Relaxed structures from a DFT study of PhSH adsorbed on amorphous Al2O3 with 7.2 OH per nm²

They can include metastable forms and reference structures, such as a clean host or a free molecule. Learned potentials proposed many of the starting structures, and made any amorphous part.

A slab (Al36C6H20O61S), relaxed in r2SCAN+rVV10 with the first 52 atoms held:
124
Lattice="10.3634 0 0 -0.0736 10.699 0 0 0 33" pbc="T T F"
H 0.559 4.656 5
H 9.607 0.713 5.199
H 5.632 10.403 5.731
O 0.467 5.129 5.829
O 9.748 10.666 5.761
H 9.216 6.821 6.071
O 5.081 10.394 6.52
H 5.85 3.325 6.611
H 1.074 0.032 6.696
O 8.667 6.339 6.703
O 9.895 2.857 6.856
O 7.309 9.059 6.923
O 7.394 1.112 7.008
O 5.21 2.731 7.013
O 2.407 3.369 7.13
Al 9.449 4.684 7.081
Al 1.776 5.05 7.104
O 2.843 6.349 7.106
Al 8.641 10.293 7.097
O 1.708 0.529 7.281
Al 1.059 2.227 7.485
Al 5.694 1.061 7.626
O 7.882 4.029 7.639
O 9.609 8.793 7.656
Al 5.698 9.097 7.78
Al 8.473 2.212 7.85
Al 8.071 7.673 7.858
O 3.776 9.044 8.201
Al 3.864 3.176 8.336
O 0.419 4.942 8.326
O 9.387 0.712 8.424
Al 3.141 7.388 8.432
O 4.031 1.361 8.509
O 6.329 7.542 8.528
Al 2.936 10.63 8.5
O 5.972 10.427 8.972
Al 6.879 4.149 9.114
O 0.801 2.328 9.245
O 5.134 4.168 9.174
Al 10.305 8.272 9.16
O 1.593 7.613 9.329
O 9.011 7.104 9.36
O 7.605 2.534 9.503
O 2.728 4.054 9.619
Al 0.226 0.58 9.739
O 4.096 6.629 9.674
Al 0.954 4.024 9.782
O 1.936 10.629 9.955
O 7.274 5.504 10.122
Al 5.875 6.843 10.183
O 9.971 9.604 10.252
Al 4.009 4.947 10.604
Al 5.897 10.12 10.644
Al 8.886 5.94 10.717
O 10.047 4.546 10.953
Al 8.029 1.815 11.083
Al 1.991 7.264 11.081
O 9.754 1.324 11.214
O 6.379 8.444 11.195
O 4.395 10.527 11.505
O 6.897 0.559 11.573
O 2.478 5.646 11.569
O 5.231 5.976 11.613
O 0.267 7.418 11.66
Al 2.559 10.391 11.685
O 4.523 3.56 11.754
Al 10.097 9.121 11.897
O 2.744 8.525 12.062
O 7.673 3.121 12.189
O 2.315 1.424 12.332
O 8.6 5.929 12.537
O 0.89 10.216 12.527
Al 0.412 1.197 12.712
Al 3.506 2.588 12.827
Al 6.031 3.326 12.761
Al 9.623 4.351 12.809
Al 7.068 8.481 12.877
Al 5.351 0.226 13.048
O 8.818 8.625 12.966
O 0.289 2.908 13.346
Al 2.264 5.346 13.308
Al 5.143 6.135 13.313
Al 9.958 7.018 13.445
O 5.084 1.907 13.483
O 0.543 5.487 13.53
H 1.218 3.251 13.652
O 2.64 3.736 13.808
O 6.484 7.143 13.838
O 6.625 9.976 13.778
O 9.436 0.897 13.94
O 6.039 4.7 13.878
O 3.502 6.552 13.886
Al 2.856 8.323 13.93
O 3.896 9.974 13.917
Al 7.616 5.619 14.247
O 1 8.022 14.161
O 8.655 4.127 14.37
Al 8.058 10.628 14.634
Al 9.159 2.492 14.864
H 3.918 10.036 14.888
O 8.909 6.773 14.956
H 0.869 8.277 15.083
O 7.617 1.531 15.329
H 8.629 7.631 15.341
O 3 8.591 15.703
O 8.481 9.408 15.803
H 4.324 4.595 15.931
H 6.997 1.74 16.035
H 3.066 2.524 16.267
O 10.066 2.529 16.335
H 3.127 7.832 16.271
H 0.338 3.234 16.46
C 4.748 3.811 16.544
H 9.02 9.671 16.551
C 4.039 2.631 16.733
S 6.902 5.465 16.819
C 6.017 3.952 17.102
H 8.122 5.005 17.146
C 4.583 1.593 17.48
H 4.033 0.668 17.612
C 6.564 2.925 17.872
C 5.843 1.747 18.053
H 7.556 3.025 18.295
H 6.28 0.944 18.635

A slab (Al36C6H20O61S), relaxed in r2SCAN+rVV10 with the first 52 atoms held:
124
Lattice="10.3634 0 0 -0.0736 10.699 0 0 0 33" pbc="T T F"
H 0.559 4.656 5
H 9.607 0.713 5.199
H 5.632 10.403 5.731
O 0.467 5.129 5.829
O 9.748 10.666 5.761
H 9.216 6.821 6.071
O 5.081 10.394 6.52
H 5.85 3.325 6.611
H 1.074 0.032 6.696
O 8.667 6.339 6.703
O 9.895 2.857 6.856
O 7.309 9.059 6.923
O 7.394 1.112 7.008
O 5.21 2.731 7.013
O 2.407 3.369 7.13
Al 9.449 4.684 7.081
Al 1.776 5.05 7.104
O 2.843 6.349 7.106
Al 8.641 10.293 7.097
O 1.708 0.529 7.281
Al 1.059 2.227 7.485
Al 5.694 1.061 7.626
O 7.882 4.029 7.639
O 9.609 8.793 7.656
Al 5.698 9.097 7.78
Al 8.473 2.212 7.85
Al 8.071 7.673 7.858
O 3.776 9.044 8.201
Al 3.864 3.176 8.336
O 0.419 4.942 8.326
O 9.387 0.712 8.424
Al 3.141 7.388 8.432
O 4.031 1.361 8.509
O 6.329 7.542 8.528
Al 2.936 10.63 8.5
O 5.972 10.427 8.972
Al 6.879 4.149 9.114
O 0.801 2.328 9.245
O 5.134 4.168 9.174
Al 10.305 8.272 9.16
O 1.593 7.613 9.329
O 9.011 7.104 9.36
O 7.605 2.534 9.503
O 2.728 4.054 9.619
Al 0.226 0.58 9.739
O 4.096 6.629 9.674
Al 0.954 4.024 9.782
O 1.936 10.629 9.955
O 7.274 5.504 10.122
Al 5.875 6.843 10.183
O 9.971 9.604 10.252
Al 4.009 4.947 10.604
Al 5.893 10.117 10.637
Al 8.891 5.931 10.706
O 10.062 4.555 10.956
Al 8.011 1.816 11.089
Al 1.988 7.283 11.08
O 9.726 1.304 11.209
O 6.372 8.447 11.192
O 4.39 10.538 11.477
O 6.879 0.553 11.585
O 2.467 5.654 11.556
O 5.235 5.971 11.618
O 0.277 7.439 11.679
Al 2.556 10.391 11.705
O 4.492 3.593 11.795
Al 10.09 9.141 11.902
O 2.75 8.527 12.072
O 7.617 3.117 12.182
O 2.291 1.444 12.292
O 8.615 5.932 12.516
O 0.889 10.229 12.531
Al 0.377 1.213 12.721
Al 3.497 2.553 12.791
Al 6.011 3.347 12.788
Al 9.686 4.351 12.828
Al 7.061 8.509 12.874
Al 5.337 0.241 13.02
O 8.808 8.621 12.958
Al 2.246 5.418 13.289
Al 5.132 6.15 13.323
O 0.189 2.88 13.355
O 5.058 1.917 13.49
Al 9.948 7.05 13.463
O 0.544 5.519 13.554
H 1.597 3.348 13.793
O 2.553 3.726 13.751
O 6.484 7.153 13.811
O 6.574 9.983 13.787
O 6.037 4.721 13.912
O 3.493 6.567 13.86
O 3.76 10.086 13.857
O 9.445 0.815 13.981
Al 2.827 8.361 13.954
Al 7.64 5.634 14.108
O 0.982 8.033 14.196
O 8.643 4.167 14.371
Al 9.228 2.511 14.744
H 3.495 10.539 14.679
Al 7.994 10.671 14.672
O 8.844 6.768 14.95
O 7.599 1.632 15.25
H 0.913 8.172 15.152
H 8.536 7.615 15.336
H 6.816 2.008 15.662
O 2.874 8.476 15.722
O 8.32 9.431 15.845
O 10.22 2.487 16.195
H 3.592 8.872 16.212
H 1.533 1.893 16.301
S 2.786 1.319 16.444
H 2.172 4.196 16.397
H 8.934 9.63 16.554
C 3.214 4.06 16.663
C 3.739 2.771 16.756
H 10.113 3.197 16.829
H 3.603 6.161 16.789
C 4.025 5.165 16.892
C 5.08 2.605 17.122
C 5.365 4.999 17.226
H 5.473 1.603 17.268
C 5.885 3.714 17.351
H 5.993 5.864 17.409
H 6.92 3.57 17.643

A slab (Al36C6H20O61S), relaxed in r2SCAN+rVV10 with the first 52 atoms held:
124
Lattice="10.3634 0 0 -0.0736 10.699 0 0 0 33" pbc="T T F"
H 0.559 4.656 5
H 9.607 0.713 5.199
H 5.632 10.403 5.731
O 0.467 5.129 5.829
O 9.748 10.666 5.761
H 9.216 6.821 6.071
O 5.081 10.394 6.52
H 5.85 3.325 6.611
H 1.074 0.032 6.696
O 8.667 6.339 6.703
O 9.895 2.857 6.856
O 7.309 9.059 6.923
O 7.394 1.112 7.008
O 5.21 2.731 7.013
O 2.407 3.369 7.13
Al 9.449 4.684 7.081
Al 1.776 5.05 7.104
O 2.843 6.349 7.106
Al 8.641 10.293 7.097
O 1.708 0.529 7.281
Al 1.059 2.227 7.485
Al 5.694 1.061 7.626
O 7.882 4.029 7.639
O 9.609 8.793 7.656
Al 5.698 9.097 7.78
Al 8.473 2.212 7.85
Al 8.071 7.673 7.858
O 3.776 9.044 8.201
Al 3.864 3.176 8.336
O 0.419 4.942 8.326
O 9.387 0.712 8.424
Al 3.141 7.388 8.432
O 4.031 1.361 8.509
O 6.329 7.542 8.528
Al 2.936 10.63 8.5
O 5.972 10.427 8.972
Al 6.879 4.149 9.114
O 0.801 2.328 9.245
O 5.134 4.168 9.174
Al 10.305 8.272 9.16
O 1.593 7.613 9.329
O 9.011 7.104 9.36
O 7.605 2.534 9.503
O 2.728 4.054 9.619
Al 0.226 0.58 9.739
O 4.096 6.629 9.674
Al 0.954 4.024 9.782
O 1.936 10.629 9.955
O 7.274 5.504 10.122
Al 5.875 6.843 10.183
O 9.971 9.604 10.252
Al 4.009 4.947 10.604
Al 5.887 10.12 10.642
Al 8.889 5.934 10.723
O 10.061 4.556 10.958
Al 8.019 1.818 11.089
Al 1.993 7.277 11.077
O 9.734 1.305 11.209
O 6.374 8.449 11.198
O 4.387 10.538 11.503
O 6.872 0.566 11.582
O 2.477 5.651 11.558
O 5.231 5.977 11.612
O 0.281 7.431 11.665
Al 2.552 10.393 11.684
O 4.504 3.591 11.794
Al 10.103 9.136 11.9
O 2.759 8.523 12.071
O 7.648 3.119 12.191
O 2.308 1.435 12.308
O 8.612 5.93 12.543
O 0.9 10.232 12.519
Al 0.387 1.221 12.721
Al 3.518 2.547 12.793
Al 6.033 3.336 12.791
Al 9.654 4.348 12.841
Al 7.077 8.494 12.878
Al 5.371 0.23 13.037
O 8.825 8.623 12.959
Al 2.25 5.388 13.282
Al 5.156 6.142 13.31
O 0.205 2.891 13.357
Al 9.952 7.037 13.444
O 5.071 1.909 13.492
O 0.555 5.517 13.55
H 1.59 3.333 13.787
O 2.562 3.705 13.78
O 6.485 7.157 13.835
O 6.63 9.982 13.784
O 6.034 4.711 13.897
O 3.502 6.53 13.882
Al 2.868 8.334 13.94
O 3.899 9.987 13.916
O 9.476 0.816 13.979
O 1.006 8.049 14.17
Al 7.63 5.631 14.264
O 8.655 4.159 14.408
Al 8.043 10.653 14.669
Al 9.259 2.503 14.787
H 3.917 10.095 14.882
O 8.91 6.803 14.951
H 0.79 8.453 15.018
O 7.623 1.595 15.25
H 8.628 7.651 15.354
O 3.097 8.566 15.698
H 6.955 1.885 15.877
O 8.405 9.423 15.852
H 3.907 4.955 16.096
O 10.19 2.476 16.256
H 2.823 7.874 16.3
H 2.664 2.846 16.424
H 5.664 6.539 16.528
C 4.383 4.118 16.594
H 8.938 9.677 16.607
H -0.015 3.321 16.677
C 3.689 2.927 16.77
S 6.672 5.692 16.81
C 5.7 4.225 17.036
C 4.308 1.837 17.372
H 3.765 0.907 17.5
C 6.321 3.142 17.659
C 5.621 1.948 17.816
H 7.344 3.225 18.007
H 6.11 1.107 18.293

A slab (Al36C6H20O61S), relaxed in r2SCAN+rVV10 with the first 52 atoms held:
124
Lattice="10.3634 0 0 -0.0736 10.699 0 0 0 33" pbc="T T F"
H 0.559 4.656 5
H 9.607 0.713 5.199
H 5.632 10.403 5.731
O 0.467 5.129 5.829
O 9.748 10.666 5.761
H 9.216 6.821 6.071
O 5.081 10.394 6.52
H 5.85 3.325 6.611
H 1.074 0.032 6.696
O 8.667 6.339 6.703
O 9.895 2.857 6.856
O 7.309 9.059 6.923
O 7.394 1.112 7.008
O 5.21 2.731 7.013
O 2.407 3.369 7.13
Al 9.449 4.684 7.081
Al 1.776 5.05 7.104
O 2.843 6.349 7.106
Al 8.641 10.293 7.097
O 1.708 0.529 7.281
Al 1.059 2.227 7.485
Al 5.694 1.061 7.626
O 7.882 4.029 7.639
O 9.609 8.793 7.656
Al 5.698 9.097 7.78
Al 8.473 2.212 7.85
Al 8.071 7.673 7.858
O 3.776 9.044 8.201
Al 3.864 3.176 8.336
O 0.419 4.942 8.326
O 9.387 0.712 8.424
Al 3.141 7.388 8.432
O 4.031 1.361 8.509
O 6.329 7.542 8.528
Al 2.936 10.63 8.5
O 5.972 10.427 8.972
Al 6.879 4.149 9.114
O 0.801 2.328 9.245
O 5.134 4.168 9.174
Al 10.305 8.272 9.16
O 1.593 7.613 9.329
O 9.011 7.104 9.36
O 7.605 2.534 9.503
O 2.728 4.054 9.619
Al 0.226 0.58 9.739
O 4.096 6.629 9.674
Al 0.954 4.024 9.782
O 1.936 10.629 9.955
O 7.274 5.504 10.122
Al 5.875 6.843 10.183
O 9.971 9.604 10.252
Al 4.009 4.947 10.604
Al 5.888 10.121 10.642
Al 8.889 5.938 10.697
O 10.054 4.553 10.953
Al 8.017 1.814 11.089
Al 1.991 7.272 11.084
O 9.745 1.322 11.225
O 6.376 8.447 11.188
O 4.39 10.534 11.501
O 6.899 0.543 11.575
O 2.463 5.643 11.552
O 5.237 5.967 11.614
O 0.275 7.432 11.673
Al 2.552 10.392 11.695
O 4.5 3.574 11.785
Al 10.094 9.129 11.896
O 2.747 8.528 12.069
O 7.622 3.108 12.19
O 2.302 1.427 12.319
O 8.616 5.95 12.504
O 0.879 10.222 12.534
Al 0.41 1.203 12.731
Al 3.484 2.58 12.842
Al 6.003 3.329 12.791
Al 9.682 4.388 12.805
Al 7.067 8.51 12.866
Al 5.336 0.227 13.049
O 8.819 8.633 12.972
O 0.282 2.925 13.339
Al 2.264 5.343 13.292
Al 5.126 6.135 13.317
O 5.062 1.905 13.498
O 0.552 5.531 13.542
Al 9.97 7.063 13.476
H 1.232 3.255 13.663
O 2.594 3.728 13.798
O 3.487 6.536 13.849
O 6.484 7.148 13.793
O 6.614 9.985 13.785
O 6.044 4.718 13.918
Al 2.876 8.318 13.945
O 3.873 9.984 13.906
O 9.43 0.921 13.979
Al 7.633 5.653 14.076
O 1 8.062 14.206
O 8.643 4.174 14.321
Al 8.025 10.664 14.656
Al 9.093 2.538 14.816
O 8.848 6.755 14.943
H 3.873 10.152 14.863
H 0.793 8.547 15.015
O 7.553 1.587 15.28
H 8.563 7.597 15.352
O 3.182 8.456 15.689
O 8.475 9.445 15.811
H 6.837 1.809 15.891
S 1.69 0.36 16.246
H 2.976 7.693 16.229
H 0.917 1.495 16.312
O 10.009 2.671 16.29
H 2.57 3.122 16.341
H 10.234 3.559 16.573
H 9.018 9.684 16.564
C 3.366 2.499 16.728
C 3.201 1.11 16.773
H 4.665 4.152 17.108
C 4.256 0.308 17.222
C 4.554 3.075 17.15
H 4.062 9.931 17.239
C 5.444 0.897 17.642
C 5.599 2.282 17.62
H 6.249 0.265 18.001
H 6.516 2.736 17.981
